Relaxed structures: P63/mmc MoS2(0001) on Immm Na2PtO2(001)

10 cells of MoS2(0001) on 6 of Na2PtO2(001), with [1-100] along [110]; the film is strained by +0.7% and −2.8% in the plane and +1.2% along its normal. The learned potential PET-MAD placed the film on the substrate, for up to three pairs of terminations. DFT then relaxed up to 6 Å on each side of the interface, with the rest of the substrate held and the rest of the film rigid, and the same atoms of each slab alone.

The interface (40 Mo, 48 Na, 48 O, 24 Pt and 80 S atoms), relaxed in r2SCAN+rVV10:
240
Lattice="3.1359 4.5388 0 -12.5437 9.0776 0 0 0 56" pbc="T T F"
Na -0.001 0.01 7.163
Na -6.273 4.548 7.163
Na -3.137 4.549 7.163
Na -0.001 4.548 7.163
Na -9.409 9.087 7.163
Na -6.273 9.087 7.163
O -3.131 2.278 7.334
O 0.005 2.278 7.334
O -9.403 6.817 7.334
O -6.267 6.817 7.334
O -3.131 6.817 7.334
O -9.403 11.356 7.334
Pt -1.564 2.269 8.634
Pt -7.836 6.807 8.634
Pt -4.7 6.807 8.634
Pt -1.564 6.808 8.634
Pt -10.972 11.346 8.634
Pt -7.836 11.346 8.634
O -3.131 2.271 9.966
O 0.005 2.271 9.966
O -9.403 6.81 9.966
O -6.267 6.81 9.966
O -3.131 6.81 9.966
O -9.403 11.349 9.966
Na -3.139 4.54 10.351
Na -0.003 4.54 10.351
Na 3.133 4.54 10.351
Na -9.411 9.079 10.351
Na -6.275 9.079 10.351
Na -3.139 9.079 10.351
Na -1.562 2.269 11.699
Na -7.834 6.808 11.699
Na -4.698 6.808 11.699
Na -1.562 6.808 11.699
Na -10.97 11.346 11.699
Na -7.834 11.346 11.699
O -4.704 4.539 12.054
O -1.568 4.539 12.054
O 1.568 4.539 12.054
O -10.976 9.078 12.054
O -7.84 9.078 12.054
O -4.704 9.078 12.054
Pt 0 0 13.379
Pt -6.272 4.539 13.379
Pt -3.136 4.539 13.379
Pt 0 4.539 13.379
Pt -9.408 9.078 13.379
Pt -6.272 9.078 13.379
O -4.704 4.539 14.703
O -1.568 4.539 14.703
O 1.568 4.539 14.703
O -10.976 9.078 14.703
O -7.84 9.078 14.703
O -4.704 9.078 14.703
Na -1.568 2.269 15.024
Na 1.568 2.269 15.024
Na -7.84 6.808 15.024
Na -4.704 6.808 15.024
Na -1.568 6.808 15.024
Na -7.84 11.347 15.024
Na 0 0 16.408
Na -6.272 4.539 16.408
Na -3.136 4.539 16.408
Na 0 4.539 16.408
Na -9.408 9.078 16.408
Na -6.272 9.078 16.408
O -3.136 2.269 16.729
O 0 2.269 16.729
O -9.408 6.808 16.729
O -6.272 6.808 16.729
O -3.136 6.808 16.729
O -9.408 11.347 16.729
Pt -1.568 2.269 18.054
Pt 1.568 2.269 18.054
Pt -7.84 6.808 18.054
Pt -4.704 6.808 18.054
Pt -1.568 6.808 18.054
Pt -7.84 11.347 18.054
O -3.137 2.271 19.37
O 0.001 2.271 19.371
O -9.408 6.81 19.37
O -6.272 6.81 19.371
O -3.136 6.81 19.371
O -9.408 11.349 19.371
Na -3.14 4.542 19.708
Na 0.001 4.54 19.708
Na -12.541 9.079 19.709
Na -9.406 9.08 19.709
Na -6.274 9.079 19.708
Na -3.141 9.08 19.709
Na -1.568 2.272 21.083
Na 1.569 2.272 21.11
Na -7.84 6.811 21.1
Na -4.704 6.812 21.1
Na -1.569 6.811 21.096
Na -7.839 11.35 21.092
O -4.711 4.542 21.425
O -1.57 4.541 21.425
O 1.57 4.541 21.426
O -10.97 9.08 21.425
O -7.838 9.08 21.428
O -4.712 9.081 21.427
Pt 0.004 0.008 22.745
Pt -3.141 4.55 22.745
Pt 0 4.546 22.746
Pt -6.279 4.552 22.747
Pt -9.406 9.083 22.749
Pt -6.275 9.09 22.753
O 1.574 4.54 24.026
O -4.713 4.564 24.026
O -1.571 4.558 24.026
O -10.972 9.097 24.031
O -7.842 9.091 24.038
O -4.707 9.098 24.036
Na -1.557 2.277 24.319
Na -7.888 6.825 24.438
Na -4.783 6.826 24.436
Na -1.611 6.834 24.407
Na -7.814 11.365 24.385
Na -10.932 11.359 24.511
S -9.217 8.138 27.04
S -6.38 9.506 27.04
S -1.682 2.697 27.149
S 1.119 4.062 27.123
S -4.159 4.504 27.119
S -1.35 5.878 27.146
S -6.667 6.323 27.062
S -3.838 7.672 27.09
S -11.748 9.973 27.095
S -8.915 11.327 27.07
Mo -8.483 6.474 28.615
Mo -5.654 7.852 28.628
Mo -10.993 8.295 28.632
Mo -8.169 9.644 28.613
Mo -0.963 1.016 28.696
Mo -3.466 2.852 28.714
Mo -0.643 4.205 28.709
Mo -5.965 4.662 28.654
Mo -3.15 6.019 28.694
Mo -10.689 11.465 28.669
S -6.701 6.347 30.196
S -3.887 7.708 30.227
S -9.197 8.136 30.188
S -6.386 9.515 30.189
S -11.698 9.941 30.238
S -8.872 11.308 30.201
S -1.672 2.686 30.277
S 1.153 4.037 30.267
S -4.206 4.526 30.263
S -1.37 5.878 30.278
S -0.972 1.022 33.329
S -3.48 2.837 33.329
S -0.658 4.199 33.329
S -5.989 4.652 33.329
S -3.167 6.014 33.329
S -8.498 6.468 33.329
S -5.676 7.83 33.329
S -11.007 8.284 33.329
S -8.184 9.645 33.329
S -10.693 11.461 33.329
Mo -1.694 2.687 34.894
Mo 1.129 4.049 34.894
Mo -4.202 4.503 34.894
Mo -1.38 5.864 34.894
Mo -6.711 6.318 34.894
Mo -3.889 7.68 34.894
Mo -9.22 8.133 34.894
Mo -6.397 9.495 34.894
Mo -11.729 9.949 34.894
Mo -8.906 11.311 34.894
S -0.972 1.02 36.459
S -3.481 2.836 36.459
S -0.658 4.197 36.459
S -5.989 4.651 36.459
S -3.167 6.013 36.459
S -8.498 6.467 36.459
S -5.676 7.828 36.459
S -11.007 8.282 36.459
S -8.185 9.644 36.459
S -10.693 11.459 36.459
S -1.702 2.687 39.601
S 1.121 4.049 39.601
S -4.21 4.503 39.601
S -1.388 5.864 39.601
S -6.719 6.318 39.601
S -3.897 7.68 39.601
S -9.228 8.134 39.601
S -6.406 9.495 39.601
S -11.737 9.949 39.601
S -8.914 11.311 39.601
Mo -0.98 1.021 41.166
Mo -3.489 2.836 41.166
Mo -0.666 4.198 41.166
Mo -5.997 4.652 41.166
Mo -3.175 6.013 41.166
Mo -8.506 6.467 41.166
Mo -5.684 7.829 41.166
Mo -11.015 8.283 41.166
Mo -8.193 9.645 41.166
Mo -10.701 11.46 41.166
S -1.701 2.688 42.731
S 1.121 4.049 42.731
S -4.21 4.503 42.731
S -1.387 5.865 42.731
S -6.718 6.319 42.731
S -3.896 7.68 42.731
S -9.227 8.134 42.731
S -6.405 9.496 42.731
S -11.736 9.95 42.731
S -8.914 11.312 42.731
S -0.98 1.032 45.78
S -3.489 2.847 45.78
S -0.667 4.209 45.78
S -5.998 4.662 45.78
S -3.175 6.024 45.78
S -8.506 6.478 45.78
S -5.684 7.84 45.78
S -11.015 8.294 45.78
S -8.193 9.655 45.78
S -10.702 11.471 45.78
Mo -1.701 2.696 47.344
Mo 1.121 4.057 47.344
Mo -4.21 4.511 47.344
Mo -1.388 5.873 47.344
Mo -6.719 6.327 47.344
Mo -3.896 7.688 47.344
Mo -9.227 8.142 47.344
Mo -6.405 9.504 47.344
Mo -11.736 9.958 47.344
Mo -8.914 11.319 47.344
S -0.978 1.03 48.909
S -3.487 2.845 48.909
S -0.665 4.207 48.909
S -5.996 4.661 48.909
S -3.173 6.022 48.909
S -8.505 6.476 48.909
S -5.682 7.838 48.909
S -11.013 8.292 48.909
S -8.191 9.653 48.909
S -10.7 11.469 48.909

The strained slab of P63/mmc MoS2(0001) alone (40 Mo and 80 S atoms), relaxed in r2SCAN+rVV10:
120
Lattice="3.1359 4.5388 0 -12.5437 9.0776 0 0 0 35.84" pbc="T T F"
S -1.691 2.7 7.042
S 1.131 4.061 7.041
S -4.2 4.515 7.042
S -1.377 5.877 7.041
S -6.707 6.33 7.041
S -3.886 7.692 7.041
S -9.217 8.146 7.042
S -6.395 9.508 7.042
S -11.726 9.961 7.042
S -8.904 11.323 7.042
Mo -0.97 1.032 8.606
Mo -3.479 2.847 8.606
Mo -0.656 4.209 8.606
Mo -5.987 4.662 8.605
Mo -3.165 6.024 8.606
Mo -8.496 6.478 8.606
Mo -5.673 7.84 8.606
Mo -11.005 8.294 8.606
Mo -8.183 9.656 8.605
Mo -10.692 11.471 8.605
S -1.69 2.7 10.17
S 1.132 4.061 10.17
S -4.199 4.515 10.169
S -1.377 5.877 10.17
S -6.708 6.33 10.169
S -3.885 7.692 10.169
S -9.217 8.147 10.169
S -6.395 9.508 10.169
S -11.725 9.962 10.17
S -8.903 11.323 10.169
S -0.969 1.041 13.219
S -3.477 2.857 13.219
S -0.655 4.218 13.219
S -5.986 4.672 13.219
S -3.164 6.034 13.219
S -8.495 6.488 13.219
S -5.673 7.849 13.219
S -11.004 8.303 13.219
S -8.181 9.665 13.219
S -10.69 11.481 13.219
Mo -1.691 2.707 14.783
Mo 1.132 4.068 14.783
Mo -4.199 4.522 14.783
Mo -1.377 5.884 14.783
Mo -6.708 6.338 14.783
Mo -3.886 7.699 14.783
Mo -9.217 8.153 14.783
Mo -6.394 9.515 14.783
Mo -11.726 9.969 14.783
Mo -8.903 11.331 14.783
S -0.969 1.04 16.349
S -3.478 2.855 16.349
S -0.655 4.217 16.349
S -5.986 4.671 16.349
S -3.164 6.033 16.349
S -8.495 6.487 16.349
S -5.673 7.848 16.349
S -11.004 8.302 16.349
S -8.182 9.664 16.349
S -10.69 11.479 16.349
S -1.699 2.707 19.491
S 1.124 4.069 19.491
S -4.207 4.522 19.491
S -1.385 5.884 19.491
S -6.716 6.338 19.491
S -3.894 7.699 19.491
S -9.225 8.153 19.491
S -6.403 9.515 19.491
S -11.734 9.969 19.491
S -8.911 11.331 19.491
Mo -0.977 1.041 21.056
Mo -3.486 2.856 21.056
Mo -0.663 4.218 21.056
Mo -5.995 4.672 21.056
Mo -3.172 6.033 21.056
Mo -8.503 6.487 21.056
Mo -5.681 7.849 21.056
Mo -11.012 8.303 21.056
Mo -8.19 9.664 21.056
Mo -10.698 11.48 21.056
S -1.698 2.708 22.621
S 1.124 4.069 22.621
S -4.207 4.523 22.621
S -1.384 5.885 22.621
S -6.715 6.339 22.621
S -3.893 7.7 22.621
S -9.224 8.154 22.621
S -6.402 9.516 22.621
S -11.733 9.97 22.621
S -8.911 11.331 22.621
S -0.977 1.051 25.67
S -3.486 2.867 25.67
S -0.664 4.228 25.67
S -5.995 4.682 25.67
S -3.172 6.044 25.67
S -8.503 6.498 25.67
S -5.681 7.86 25.67
S -11.012 8.313 25.67
S -8.19 9.675 25.67
S -10.699 11.491 25.67
Mo -1.698 2.715 27.234
Mo 1.124 4.077 27.234
Mo -4.207 4.531 27.234
Mo -1.385 5.893 27.234
Mo -6.716 6.346 27.234
Mo -3.893 7.708 27.234
Mo -9.224 8.162 27.234
Mo -6.402 9.524 27.234
Mo -11.733 9.977 27.234
Mo -8.911 11.339 27.234
S -0.975 1.049 28.799
S -3.484 2.865 28.799
S -0.662 4.227 28.799
S -5.993 4.681 28.799
S -3.17 6.042 28.799
S -8.502 6.496 28.799
S -5.679 7.858 28.799
S -11.01 8.312 28.799
S -8.188 9.673 28.799
S -10.697 11.489 28.799
